Relaxed surfaces of Cs2NaGaAs2 (Ibam)

Miller indices refer to the conventional cell with roughly a = 6.8 Å, b = 15.7 Å, c = 6.5 Å. A slab's termination, or an adsorbate's site, needn't be the most stable one. Unless it was free, the lattice is the bulk crystal's, which may come from another functional.

A (010) slab (8 As, 8 Cs, 4 Ga and 4 Na atoms), relaxed in r2SCAN+rVV10:
24
Lattice="6.5388 0 0 0 6.7423 0 0 0 29.7831" pbc="T T F"
Cs 3.269 1.598 7.92
Cs 0 5.145 7.92
As 0 1.998 9.418
As 3.269 4.744 9.418
Na 1.635 0 10.798
Na 4.904 0 10.798
Ga 1.635 3.371 10.8
Ga 4.904 3.371 10.8
As 3.269 2.006 12.186
As 0 4.737 12.186
Cs 0 1.544 13.655
Cs 3.269 5.199 13.655
Cs 3.269 1.827 16.128
Cs 0 4.915 16.128
As 0 1.366 17.597
As 3.269 5.377 17.597
Ga 1.635 0 18.983
Ga 4.904 0 18.983
Na 1.635 3.371 18.985
Na 4.904 3.371 18.985
As 3.269 1.373 20.365
As 0 5.37 20.365
Cs 0 1.774 21.863
Cs 3.269 4.969 21.863

A (010) slab (12 As, 12 Cs, 6 Ga and 6 Na atoms), relaxed in r2SCAN+rVV10 with the first 12 atoms held:
36
Lattice="6.5388 0 0 0 6.7423 0 0 0 37.672" pbc="T T F"
Cs 3.269 1.834 16.079
Cs 0 4.908 16.079
As 0 1.365 17.471
As 3.269 5.377 17.471
Ga 1.635 0 18.836
Ga 4.904 0 18.836
Na 1.635 3.371 18.836
Na 4.904 3.371 18.836
As 3.269 1.365 20.201
As 0 5.377 20.201
Cs 0 1.834 21.593
Cs 3.269 4.908 21.593
Cs 3.269 1.596 7.844
Cs 0 5.147 7.844
As 0 1.999 9.341
As 3.269 4.743 9.341
Na 1.635 0 10.719
Na 4.904 0 10.719
Ga 1.635 3.371 10.721
Ga 4.904 3.371 10.721
As 3.269 2.006 12.107
As 0 4.737 12.107
Cs 0 1.542 13.569
Cs 3.269 5.2 13.569
Cs 3.269 1.542 24.103
Cs 0 5.2 24.103
As 0 2.006 25.565
As 3.269 4.737 25.565
Na 1.635 0 26.953
Na 4.904 0 26.953
Ga 1.635 3.371 26.951
Ga 4.904 3.371 26.951
As 3.269 1.999 28.331
As 0 4.743 28.331
Cs 0 1.596 29.828
Cs 3.269 5.147 29.828
